Relaxed structures from a DFT study of an N dangling bond (backed by two Si) near the interface of Si3N4 on the polar faces of Al0.25Ga0.75N

They can include metastable forms and reference structures, such as a clean host or a free molecule. Learned potentials proposed many of the starting structures, and made any amorphous part.

A reaction's end (Al20Ga55H20N146Si50, net moment 1 μB), relaxed in r2SCAN:
291
Lattice="11.4786 0 0 -0.4415 11.4701 0 -0.3003 -0.2072 23.7841" pbc="T T T"
H 7.268 10.317 0.017
N 10.195 1.2 0.473
N 0.039 6.632 0.538
N 9.171 4.406 0.672
N 6.991 1.978 0.776
N 3.833 2.717 0.825
N 0.748 3.523 0.837
N 6.095 5.026 0.764
N 2.125 8.898 0.834
N 10.562 9.682 0.815
N 4.303 11.078 0.777
N 1.635 0.417 0.939
N 3.102 5.805 0.938
N 8.304 7.371 0.916
N 5.244 8.042 0.904
N 7.467 10.422 1.002
Ga 8.741 2.497 1.24
Ga 10.139 7.859 1.328
Al 9.249 10.968 1.308
Ga 6.535 0.277 1.422
Ga 3.359 0.897 1.43
Al 0.404 1.679 1.351
Ga 5.688 3.187 1.391
Ga 10.949 4.872 1.395
Ga 7.838 5.572 1.442
Al 4.764 6.268 1.443
Ga 1.791 7.048 1.368
Al 0.84 10.189 1.407
Ga 2.58 4.097 1.45
Ga 6.986 8.632 1.538
Ga 3.901 9.329 1.491
N 8.789 2.515 3.248
N 9.226 10.937 3.227
N 0.357 1.755 3.266
N 10.963 4.846 3.307
N 10.102 7.843 3.287
N 0.861 10.076 3.318
N 6.527 0.206 3.368
N 3.49 0.955 3.377
N 5.662 3.32 3.35
N 2.576 4.056 3.398
N 7.825 5.547 3.365
N 4.824 6.328 3.366
N 1.735 7.111 3.366
N 6.947 8.613 3.446
N 3.896 9.319 3.416
Ga 1.684 0.445 3.914
Ga 10.096 1.241 3.937
Ga 6.996 2.014 3.929
Ga 9.201 4.286 3.949
Al 3.042 5.828 3.92
Ga 10.546 9.65 3.925
Ga 3.902 2.754 3.983
Ga 0.805 3.518 3.96
Al 6.087 5.055 3.969
Ga -0.033 6.609 3.986
Ga 8.332 7.343 3.973
Al 5.216 8.077 4.01
Al 2.136 8.855 3.991
Ga 7.455 10.434 3.965
Ga 4.343 11.143 4.029
N 2.999 5.843 5.846
N 1.693 0.46 5.887
N 10.095 1.227 5.89
N 6.987 1.957 5.899
N 3.895 2.75 5.926
N 0.775 3.544 5.915
N 9.252 4.299 5.898
N 6.106 5.041 5.855
N -0.031 6.558 5.937
N 8.335 7.36 5.909
N 5.191 8.129 5.89
N 2.164 8.851 5.893
N 10.534 9.651 5.876
N 7.421 10.456 5.917
N 4.369 11.129 5.981
Al 6.546 0.213 6.53
Ga 8.76 2.498 6.511
Ga 5.669 3.258 6.533
Ga 2.57 4.05 6.521
Al 10.983 4.801 6.519
Ga 7.872 5.557 6.495
Ga 4.774 6.318 6.515
Al 1.722 7.094 6.488
Ga 10.113 7.873 6.528
Ga 6.976 8.644 6.503
Al 3.893 9.366 6.522
Ga 0.831 10.144 6.543
Ga 9.209 10.915 6.54
Ga 3.453 0.963 6.561
Ga 0.384 1.738 6.552
N 6.535 0.217 8.434
N 10.993 4.79 8.415
N 7.826 5.553 8.43
N 1.728 7.095 8.377
N 6.945 8.627 8.447
N 3.923 9.33 8.412
N 3.422 1 8.524
N 0.417 1.7 8.521
N 8.756 2.501 8.453
N 5.631 3.283 8.492
N 2.613 4.005 8.483
N 4.828 6.314 8.474
N 10.106 7.909 8.469
N 0.845 10.189 8.514
N 9.209 10.913 8.492
Ga 9.2 4.312 9.025
Ga -0.038 6.602 9.023
Ga 8.315 7.36 9.012
Al 5.222 8.089 9.028
Ga 10.088 1.235 9.106
Ga 6.981 1.996 9.095
Al 3.899 2.754 9.106
Ga 0.843 3.515 9.13
Al 6.107 5.031 9.051
Ga 3.022 5.813 9.089
Ga 2.153 8.857 9.108
Ga 7.424 10.411 9.088
Ga 4.309 11.135 9.07
Al 1.716 0.452 9.161
Ga 10.559 9.692 9.185
N 9.196 4.315 10.948
N 6.128 5 10.947
N -0.015 6.643 10.945
N 8.343 7.382 10.921
N 5.211 8.085 10.915
N 10.069 1.295 11.049
N 3.905 2.761 11.006
N 2.967 5.842 11.037
N 4.262 11.05 11.012
N 1.677 0.449 11.077
N 7.041 1.981 11.069
N 0.821 3.494 11.132
N 2.179 8.806 11.077
N 7.422 10.417 11.052
N 10.557 9.752 11.203
Ga 10.97 4.867 11.521
Ga 6.454 0.174 11.612
Al 0.353 1.703 11.649
Al 8.792 2.58 11.576
Ga 5.67 3.226 11.633
Ga 7.862 5.62 11.58
Ga 4.784 6.272 11.559
Ga 10.099 7.9 11.598
Ga 6.983 8.598 11.559
Al 3.927 9.267 11.602
Ga 3.458 0.963 11.722
Al 1.671 7.071 11.673
Ga 2.609 4.057 11.783
Ga 9.131 11.024 11.752
Ga 0.942 10.119 11.859
H 0.235 1.5 13.229
H 3.597 1.094 13.287
N 8.969 2.946 13.379
N 10.798 5.21 13.446
N 6.983 8.286 13.447
N 6.08 0.046 13.454
N 8.078 5.77 13.495
N 5.014 6.114 13.459
N 1.398 7.154 13.546
N 9.994 7.822 13.492
N 4.062 8.698 13.553
N 2.964 4.289 13.656
N 9.043 -0.013 13.787
N 5.596 3.154 13.753
N 1.575 9.833 13.815
H 6.567 3.434 13.949
H -0.012 4.542 13.865
Si 9.158 4.569 13.929
H 4.267 9.635 13.939
Si 8.398 7.417 14.002
Si 5.493 7.625 14.041
Si -0.21 6.846 14.112
Si 4.564 4.663 14.222
H 0.449 2.656 14.286
Si 2.386 8.348 14.314
H 9.337 10.954 14.338
Si 5.696 1.401 14.511
Si 6.976 11.19 14.48
Si 8.879 1.719 14.556
N 0.553 3.402 14.988
N 7.325 1.383 15.15
Si 2.169 3.916 15.109
Si 0.896 10.6 15.111
N 1.53 0.799 15.388
N 10.67 10.646 15.535
N 9.213 4.324 15.596
N 3.342 2.747 15.701
N 8.468 7.859 15.71
N 4.719 0.561 15.845
N 10.12 1.84 15.767
N 5.692 7.659 15.754
N 6.6 10.179 15.782
N -0.379 6.798 15.866
Si 10.627 3.465 16.022
N 4.711 4.826 15.959
N 2.811 8.053 16.004
Si -0.095 0.804 16.143
Si 3.008 1.197 16.171
H 9.043 5.111 16.206
N 1.953 5.264 16.244
Si 7.04 8.589 16.293
Si 9.807 7.587 16.745
Si 4.374 7.941 16.743
Si 4.497 3.327 16.838
N 1.282 10.018 16.752
Si 5.308 10.877 16.793
Si 0.501 5.758 17.005
Si 3.445 5.405 17.057
Si -0.368 10.193 17.154
N 4.249 9.596 17.367
N 11.078 4.214 17.466
Si 2.513 9.173 17.455
N 5.504 2.257 17.646
H 6.808 6.052 17.683
N 2.551 1.366 17.809
N 10.296 8.915 17.797
N -0.147 0.309 17.868
N 9.398 6.437 17.935
N 6.883 0.101 18.035
N 4.055 6.717 17.951
N 7.087 8.76 18.009
N 3.474 4.022 18.066
H 1.92 0.665 18.17
H 8.772 2.129 18.429
N 0.602 6.749 18.445
Si 7.927 5.997 18.637
Si 7.388 10.343 18.745
Si 2.646 2.745 18.809
Si 10.059 3.883 18.902
Si 5.933 1.231 18.981
N 9.634 2.201 18.97
N 8.348 4.431 19.18
Si 10.561 6.514 19.222
N 2.111 8.851 19.191
Si 10.357 0.685 19.281
N 8.984 10.665 19.373
Si 10.115 9.293 19.502
Si 6.495 8.122 19.575
Si 4.263 6.291 19.675
N 4.976 -0.051 19.816
N 1.243 3.028 19.81
Si 1.6 7.271 19.797
N 10.911 4.983 19.933
N 5.413 4.921 20.012
N 3.714 2.346 20.065
N 6.358 2.505 20.142
N 2.559 5.864 20.132
N 7.494 6.857 20.099
N 4.887 7.931 20.127
N 9.894 7.769 20.172
N 6.637 9.751 20.176
Si 7.096 4.063 20.271
N 2.136 0.315 20.375
Si 1.719 10.064 20.44
Si 1.101 4.653 20.468
N -0.027 9.883 20.459
Si 4.863 3.392 20.595
Si 3.765 0.76 20.654
Si 4.776 9.741 20.663
Si 1.121 1.598 20.909
N 10.98 0.933 20.998
H -0.387 10.7 20.97
Si 8.69 7.37 21.323
N 0.699 7.37 21.418
H 0.16 8.236 21.38
N 3.137 9.872 21.536
Si 7.257 10.091 21.775
N 8.361 0.283 22.019
N 7.348 4.298 22.015
N 0.765 4.831 22.183
N 9.539 6.027 22.217
N 8.201 8.742 22.178
N 4.075 0.94 22.334
N 4.525 3.648 22.267
N 5.53 10.148 22.265
H 7.568 0.81 22.407
Si 9.805 1.254 22.373
N 1.663 2.301 22.393
N 10.108 3.033 22.375
H 5.5 6.14 22.39
Si -0.169 6.244 22.503
Si 8.957 4.398 22.679
Si 5.775 4.746 22.795
Si 4.047 10.827 22.813
Si 3.425 2.417 22.885
Si 0.368 3.35 22.897
H 1.902 8.671 23.597
H 10.21 9.451 23.575
H 7.946 7.324 23.689
H 4.973 7.896 23.667

A reaction's end (Al20Ga55H22N146Si50, net moment 1 μB), relaxed in HSE06:
293
Lattice="11.4786 0 0 -0.4415 11.4701 0 -0.3003 -0.2072 23.7841" pbc="T T T"
H 7.295 10.31 0.023
N 10.197 1.2 0.475
N 0.037 6.632 0.535
N 9.171 4.406 0.671
N 6.993 1.976 0.797
N 3.833 2.717 0.823
N 0.749 3.523 0.837
N 6.095 5.023 0.761
N 2.124 8.899 0.845
N 10.564 9.682 0.828
N 4.305 11.073 0.775
N 8.306 7.372 0.922
N 5.245 8.04 0.914
N 1.636 0.416 0.957
N 3.101 5.806 0.959
N 7.471 10.419 1.009
Ga 8.743 2.497 1.244
Ga 10.14 7.859 1.335
Al 9.252 10.969 1.32
Ga 6.537 0.271 1.424
Ga 3.364 0.896 1.43
Al 0.405 1.679 1.356
Ga 5.688 3.188 1.392
Ga 10.949 4.872 1.391
Ga 7.836 5.572 1.441
Al 4.766 6.266 1.45
Ga 1.788 7.05 1.372
Al 0.84 10.19 1.423
Ga 2.581 4.093 1.453
Ga 6.988 8.629 1.547
Ga 3.901 9.326 1.497
N 9.228 10.937 3.236
N 0.358 1.756 3.272
N 8.792 2.515 3.252
N 10.963 4.846 3.305
N 10.103 7.841 3.295
N 0.862 10.075 3.33
N 6.528 0.204 3.371
N 3.495 0.955 3.379
N 5.663 3.32 3.352
N 2.577 4.053 3.401
N 7.827 5.546 3.365
N 4.828 6.327 3.372
N 1.734 7.112 3.369
N 3.899 9.32 3.421
N 6.949 8.612 3.454
Ga 1.689 0.447 3.913
Ga 10.098 1.242 3.941
Ga 6.998 2.012 3.927
Ga 9.203 4.286 3.95
Al 3.043 5.828 3.916
Ga 10.547 9.647 3.931
Ga 3.905 2.754 3.986
Ga 0.804 3.521 3.961
Al 6.09 5.054 3.972
Ga -0.032 6.607 3.99
Ga 8.331 7.341 3.978
Al 5.216 8.077 4.015
Al 2.14 8.853 3.996
Ga 7.454 10.434 3.971
Ga 4.345 11.143 4.034
N 3.002 5.841 5.845
N 1.697 0.46 5.887
N 10.097 1.226 5.893
N 6.989 1.957 5.899
N 3.897 2.749 5.928
N 0.777 3.544 5.915
N 9.253 4.299 5.9
N 6.109 5.041 5.858
N -0.03 6.558 5.94
N 8.336 7.359 5.913
N 5.194 8.128 5.894
N 2.166 8.851 5.897
N 10.536 9.651 5.881
N 7.423 10.454 5.922
N 4.37 11.128 5.984
Al 6.548 0.212 6.532
Ga 8.762 2.497 6.512
Ga 5.67 3.257 6.533
Ga 2.572 4.05 6.518
Al 10.985 4.8 6.52
Ga 7.874 5.556 6.496
Ga 4.776 6.318 6.514
Al 1.725 7.092 6.487
Ga 10.114 7.873 6.53
Ga 6.977 8.644 6.506
Al 3.896 9.364 6.523
Ga 0.833 10.145 6.543
Ga 9.211 10.915 6.543
Ga 3.455 0.963 6.562
Ga 0.387 1.737 6.55
N 6.538 0.217 8.437
N 10.995 4.789 8.416
N 7.828 5.553 8.432
N 1.731 7.094 8.376
N 3.925 9.329 8.415
N 3.426 0.999 8.524
N 0.418 1.699 8.519
N 8.758 2.501 8.454
N 5.634 3.282 8.492
N 2.616 4.006 8.48
N 4.83 6.314 8.473
N 10.107 7.909 8.471
N 6.947 8.627 8.451
N 0.847 10.187 8.514
N 9.21 10.912 8.495
Ga 9.201 4.31 9.024
Ga -0.035 6.604 9.018
Ga 8.315 7.359 9.014
Al 5.225 8.088 9.028
Ga 10.09 1.234 9.103
Ga 6.982 1.997 9.095
Al 3.901 2.755 9.104
Ga 0.847 3.512 9.123
Al 6.108 5.031 9.052
Ga 3.025 5.814 9.087
Ga 2.156 8.856 9.105
Ga 7.424 10.411 9.091
Ga 4.314 11.134 9.07
Al 1.718 0.451 9.158
Ga 10.561 9.692 9.187
N 9.201 4.315 10.947
N 6.13 4.999 10.947
N -0.013 6.645 10.94
N 8.344 7.381 10.922
N 5.213 8.082 10.916
N 10.071 1.293 11.044
N 3.908 2.761 11.004
N 2.968 5.842 11.034
N 4.268 11.047 11.013
N 1.681 0.446 11.072
N 7.041 1.981 11.07
N 0.825 3.493 11.12
N 2.179 8.807 11.074
N 7.423 10.416 11.058
N 10.557 9.752 11.205
Ga 10.979 4.867 11.509
Ga 6.457 0.174 11.618
Al 0.356 1.703 11.637
Al 8.795 2.579 11.57
Ga 5.672 3.227 11.632
Ga 7.865 5.619 11.578
Ga 4.785 6.27 11.559
Ga 10.1 7.898 11.599
Ga 6.985 8.595 11.563
Al 3.927 9.263 11.596
Ga 3.462 0.962 11.713
Al 1.672 7.073 11.672
Ga 2.61 4.056 11.774
Ga 9.133 11.026 11.751
Ga 0.942 10.118 11.857
H 0.248 1.49 13.217
H 3.606 1.097 13.285
N 8.978 2.945 13.372
N 10.819 5.209 13.43
N 6.084 0.064 13.463
N 8.088 5.762 13.492
N 5.018 6.106 13.46
N 1.396 7.16 13.545
N 9.991 7.814 13.492
N 6.981 8.274 13.45
N 2.957 4.294 13.648
N 4.06 8.691 13.552
N 9.041 -0.003 13.795
N 5.59 3.157 13.762
N 1.573 9.833 13.816
H -0.002 4.539 13.857
Si 9.185 4.569 13.907
H 4.269 9.626 13.936
H 6.555 3.444 13.959
Si 8.397 7.406 14.004
Si 5.491 7.618 14.041
Si -0.211 6.844 14.11
Si 4.547 4.662 14.22
H 0.472 2.637 14.293
Si 2.385 8.35 14.311
H 9.331 10.964 14.346
Si 5.695 1.413 14.519
Si 6.975 11.207 14.49
Si 8.887 1.726 14.555
N 0.568 3.393 14.98
Si 2.171 3.926 15.107
Si 0.894 10.593 15.115
N 7.329 1.395 15.156
N 1.528 0.79 15.396
N 10.67 10.643 15.537
N 9.284 4.343 15.564
N 3.328 2.745 15.692
N 8.461 7.854 15.711
N 10.13 1.843 15.766
N 5.69 7.658 15.754
N 6.598 10.185 15.784
N 4.719 0.575 15.854
N -0.388 6.8 15.864
Si 10.655 3.461 16.015
N 4.657 4.83 15.956
N 2.81 8.054 16.003
Si -0.094 0.797 16.145
Si 3.001 1.199 16.179
H 9.082 5.106 16.189
N 1.929 5.267 16.242
Si 7.036 8.592 16.291
H 6.884 4.361 16.527
H 7.199 3.711 16.692
Si 9.801 7.584 16.746
Si 4.372 7.942 16.741
Si 4.457 3.328 16.839
N 1.276 10.01 16.752
Si 5.305 10.88 16.795
Si 0.48 5.759 17.006
Si 3.413 5.413 17.061
Si -0.371 10.189 17.156
N 4.244 9.597 17.359
N 11.077 4.213 17.469
Si 2.511 9.167 17.451
N 5.406 2.198 17.641
H 6.794 6.105 17.729
N 2.524 1.374 17.809
N 10.288 8.912 17.796
N -0.151 0.303 17.869
N 9.397 6.432 17.939
N 6.869 0.104 18.041
N 4.039 6.721 17.951
N 7.081 8.765 18.01
H 1.862 0.693 18.148
N 3.456 4.029 18.073
N 0.596 6.752 18.442
H 8.76 2.133 18.478
Si 7.93 6.008 18.658
Si 7.38 10.347 18.745
Si 2.639 2.743 18.817
Si 10.062 3.89 18.902
Si 5.903 1.221 18.986
N 9.643 2.208 18.976
N 8.35 4.439 19.193
Si 10.56 6.519 19.227
N 2.111 8.848 19.188
Si 10.359 0.685 19.286
N 8.978 10.669 19.369
Si 10.108 9.296 19.496
Si 6.493 8.123 19.574
Si 4.257 6.292 19.67
N 4.967 -0.061 19.822
N 1.241 3.032 19.82
Si 1.594 7.269 19.791
N 10.914 4.987 19.933
N 5.407 4.923 20.017
N 3.709 2.336 20.069
N 6.348 2.511 20.119
N 2.553 5.866 20.13
N 7.492 6.863 20.113
N 4.885 7.933 20.121
N 9.887 7.774 20.173
N 6.634 9.751 20.177
Si 7.088 4.066 20.271
N 2.128 0.313 20.375
N -0.028 9.883 20.446
Si 1.717 10.063 20.431
Si 1.101 4.659 20.47
Si 4.86 3.387 20.59
Si 3.756 0.748 20.661
Si 4.773 9.741 20.662
Si 1.121 1.602 20.912
N 10.981 0.93 21.004
H -0.385 10.698 20.959
Si 8.686 7.375 21.327
N 0.686 7.363 21.403
H 0.143 8.225 21.355
N 3.135 9.88 21.529
Si 7.256 10.089 21.774
N 8.366 0.276 22.029
N 7.346 4.293 22.014
N 0.761 4.83 22.184
N 9.534 6.027 22.216
N 8.196 8.743 22.183
N 4.068 0.935 22.338
N 4.527 3.639 22.264
N 5.527 10.145 22.26
H 7.572 0.806 22.404
Si 9.808 1.25 22.38
N 1.662 2.301 22.397
N 10.107 3.029 22.382
H 5.491 6.132 22.388
Si -0.177 6.24 22.497
Si 8.955 4.396 22.679
Si 5.773 4.739 22.79
Si 4.047 10.824 22.81
Si 3.423 2.414 22.882
Si 0.364 3.348 22.898
H 1.894 8.682 23.609
H 10.215 9.457 23.591
H 7.952 7.33 23.697
H 4.976 7.887 23.679

A reaction's end (Al20Ga55H22N146Si50, net moment 1 μB), relaxed in HSE06:
293
Lattice="11.4786 0 0 -0.4415 11.4701 0 -0.3003 -0.2072 23.7841" pbc="T T T"
H 7.295 10.318 0.019
N 10.198 1.203 0.472
N 0.04 6.633 0.532
N 9.174 4.411 0.676
N 6.992 1.982 0.799
N 3.832 2.717 0.83
N 0.751 3.524 0.834
N 6.09 5.028 0.762
N 2.124 8.902 0.844
N 10.563 9.684 0.826
N 4.305 11.077 0.769
N 8.306 7.374 0.918
N 5.244 8.043 0.913
N 1.637 0.418 0.956
N 3.1 5.808 0.961
N 7.471 10.422 1.006
Ga 8.744 2.5 1.241
Ga 10.141 7.86 1.332
Al 9.252 10.972 1.317
Ga 6.538 0.276 1.421
Ga 3.363 0.895 1.433
Al 0.406 1.681 1.354
Ga 5.688 3.193 1.395
Ga 10.952 4.874 1.391
Ga 7.834 5.575 1.44
Ga 1.788 7.053 1.372
Al 0.839 10.191 1.422
Ga 2.579 4.096 1.455
Al 4.764 6.27 1.452
Ga 6.988 8.633 1.543
Ga 3.901 9.331 1.494
N 9.228 10.939 3.234
N 0.358 1.758 3.27
N 8.793 2.517 3.25
N 10.964 4.848 3.305
N 10.103 7.842 3.292
N 0.862 10.077 3.329
N 6.528 0.206 3.369
N 3.495 0.956 3.38
N 5.662 3.323 3.354
N 2.575 4.056 3.402
N 7.827 5.548 3.363
N 4.827 6.33 3.372
N 1.733 7.114 3.369
N 3.898 9.322 3.419
N 6.949 8.615 3.451
Ga 1.687 0.449 3.913
Ga 10.098 1.244 3.939
Ga 6.999 2.014 3.925
Ga 9.203 4.288 3.948
Al 3.042 5.831 3.917
Ga 10.547 9.648 3.929
Ga 3.904 2.756 3.986
Ga 0.803 3.522 3.962
Al 6.089 5.057 3.972
Ga -0.033 6.609 3.99
Ga 8.331 7.343 3.976
Al 5.216 8.08 4.013
Al 2.14 8.855 3.996
Ga 7.454 10.436 3.968
Ga 4.346 11.145 4.033
N 3 5.843 5.845
N 1.695 0.462 5.888
N 10.098 1.228 5.892
N 6.989 1.959 5.898
N 3.896 2.751 5.927
N 0.775 3.545 5.917
N 9.253 4.301 5.898
N 6.109 5.043 5.857
N -0.031 6.559 5.94
N 8.336 7.36 5.912
N 5.194 8.13 5.892
N 2.165 8.853 5.896
N 10.536 9.652 5.88
N 7.424 10.456 5.92
N 4.37 11.13 5.983
Al 6.549 0.214 6.529
Ga 8.763 2.499 6.51
Ga 5.67 3.259 6.53
Ga 2.57 4.052 6.518
Al 10.984 4.802 6.521
Ga 7.875 5.558 6.495
Ga 4.775 6.32 6.512
Al 1.724 7.094 6.488
Ga 10.114 7.874 6.531
Ga 6.977 8.645 6.503
Al 3.896 9.365 6.521
Ga 0.833 10.147 6.545
Ga 9.212 10.917 6.541
Ga 3.454 0.965 6.56
Ga 0.386 1.738 6.553
N 6.539 0.216 8.434
N 10.993 4.79 8.417
N 7.829 5.553 8.431
N 1.728 7.095 8.378
N 6.947 8.626 8.447
N 3.924 9.329 8.411
N 3.425 1 8.522
N 0.418 1.7 8.524
N 8.759 2.502 8.452
N 5.633 3.283 8.488
N 2.613 4.008 8.479
N 4.828 6.315 8.472
N 10.107 7.91 8.472
N 0.847 10.19 8.517
N 9.213 10.914 8.493
Ga 9.2 4.309 9.027
Al 6.108 5.032 9.048
Ga -0.037 6.603 9.021
Ga 8.315 7.359 9.014
Al 5.224 8.089 9.026
Ga 10.089 1.235 9.106
Ga 6.982 1.999 9.09
Al 3.899 2.758 9.099
Ga 0.845 3.515 9.126
Ga 3.023 5.814 9.087
Ga 2.156 8.857 9.106
Ga 7.428 10.408 9.083
Ga 4.312 11.133 9.061
Al 1.719 0.453 9.163
Ga 10.561 9.693 9.188
N 6.129 4.999 10.942
N -0.016 6.642 10.945
N 8.344 7.38 10.922
N 5.212 8.084 10.914
N 10.069 1.295 11.05
N 3.904 2.764 10.999
N 9.198 4.312 10.951
N 2.966 5.842 11.034
N 7.431 10.41 11.047
N 4.267 11.046 11.002
N 1.688 0.451 11.086
N 7.039 1.98 11.061
N 0.821 3.495 11.122
N 2.179 8.806 11.075
N 10.558 9.754 11.207
Ga 10.972 4.865 11.519
Ga 6.466 0.167 11.591
Al 0.355 1.707 11.642
Al 8.787 2.579 11.576
Ga 5.67 3.228 11.627
Ga 7.862 5.619 11.579
Ga 4.784 6.271 11.554
Ga 10.099 7.898 11.601
Ga 6.984 8.594 11.563
Al 3.927 9.264 11.598
Ga 3.476 0.965 11.701
Al 1.67 7.072 11.673
Ga 2.605 4.057 11.776
Ga 9.132 11.026 11.751
Ga 0.943 10.117 11.863
H 0.239 1.505 13.22
H 3.706 1.119 13.283
N 6.096 0.024 13.424
N 8.945 2.946 13.384
N 10.806 5.199 13.445
N 6.976 8.274 13.45
N 8.082 5.766 13.492
N 5.011 6.103 13.451
N 1.389 7.157 13.545
N 9.988 7.811 13.493
N 4.055 8.687 13.552
N 5.569 3.139 13.731
N 2.947 4.28 13.653
N 9.021 0.003 13.806
N 1.571 9.833 13.813
H -0.011 4.534 13.87
Si 9.164 4.567 13.919
H 4.261 9.62 13.943
H 6.537 3.397 13.953
Si 8.392 7.408 14.005
Si 5.485 7.612 14.04
Si -0.217 6.841 14.112
Si 4.544 4.654 14.21
H 0.461 2.642 14.302
Si 2.38 8.348 14.312
H 9.319 10.981 14.357
Si 5.612 1.354 14.455
Si 6.956 11.194 14.488
Si 8.845 1.724 14.565
N 0.564 3.384 15.003
N 7.265 1.389 15.149
Si 2.178 3.908 15.122
Si 0.898 10.605 15.11
N 1.528 0.805 15.382
N 10.673 10.654 15.531
N 9.243 4.338 15.586
N 3.371 2.746 15.705
N 8.459 7.856 15.712
N 4.66 0.476 15.767
N 10.103 1.842 15.765
N 5.684 7.656 15.752
N 6.585 10.182 15.787
N 4.672 4.848 15.942
N -0.392 6.793 15.865
Si 10.634 3.458 16.021
N 2.804 8.049 16.003
Si -0.096 0.81 16.136
Si 3.025 1.185 16.143
H 7.052 4.128 16.247
H 9.097 5.133 16.191
N 1.933 5.257 16.25
Si 7.03 8.592 16.289
Si 9.8 7.586 16.747
Si 4.368 7.933 16.744
N 1.28 10.022 16.748
Si 4.527 3.355 16.841
Si 5.266 10.87 16.775
H 6.393 2.052 16.934
Si 0.482 5.754 17.005
Si 3.421 5.403 17.057
Si -0.369 10.201 17.15
Si 2.506 9.163 17.445
N 4.238 9.58 17.375
N 11.069 4.214 17.468
N 5.663 2.351 17.585
H 6.801 6.067 17.704
N 2.587 1.363 17.788
N 10.294 8.918 17.788
N -0.148 0.316 17.86
N 9.398 6.433 17.94
N 6.837 0.125 18.033
N 4.042 6.71 17.951
N 7.076 8.773 18.005
N 3.487 4.014 18.06
H 2.019 0.63 18.185
N 0.598 6.751 18.438
H 8.741 2.147 18.524
Si 7.927 5.998 18.65
Si 7.362 10.365 18.73
Si 2.67 2.736 18.796
Si 10.059 3.894 18.903
Si 5.895 1.281 19.014
N 9.647 2.213 18.977
N 8.352 4.434 19.198
Si 10.564 6.517 19.227
N 2.106 8.849 19.183
Si 10.361 0.688 19.275
N 8.972 10.677 19.352
Si 10.103 9.302 19.487
Si 6.498 8.128 19.567
Si 4.268 6.283 19.67
N 4.975 -0.063 19.814
N 1.298 3.035 19.826
Si 1.598 7.269 19.785
N 10.928 4.983 19.931
N 3.812 2.298 19.98
N 5.419 4.91 20.026
N 2.558 5.865 20.125
N 7.495 6.865 20.102
N 4.891 7.929 20.119
N 6.393 2.489 20.224
N 9.892 7.779 20.168
N 6.636 9.757 20.169
Si 7.102 4.058 20.293
N 2.135 0.323 20.359
N -0.03 9.893 20.436
Si 1.715 10.066 20.422
Si 1.122 4.662 20.467
Si 4.891 3.372 20.611
Si 3.767 0.736 20.654
Si 4.78 9.743 20.652
Si 1.125 1.603 20.905
N 10.986 0.938 20.997
H -0.387 10.706 20.952
Si 8.689 7.377 21.319
H 0.145 8.224 21.347
N 0.692 7.365 21.398
N 3.137 9.891 21.518
Si 7.259 10.093 21.767
N 8.372 0.277 22.02
N 7.345 4.326 22.032
N 0.769 4.83 22.181
N 9.542 6.032 22.212
N 8.197 8.745 22.176
H 7.567 0.826 22.337
N 4.064 0.942 22.331
N 4.505 3.646 22.267
N 5.528 10.15 22.254
Si 9.809 1.256 22.376
N 1.664 2.299 22.394
N 10.106 3.035 22.382
H 5.461 6.141 22.392
Si -0.171 6.241 22.491
Si 8.955 4.407 22.686
Si 5.761 4.751 22.791
Si 4.049 10.83 22.803
Si 3.419 2.414 22.893
Si 0.365 3.351 22.894
H 1.892 8.684 23.608
H 10.215 9.459 23.588
H 7.952 7.331 23.693
H 4.974 7.888 23.678
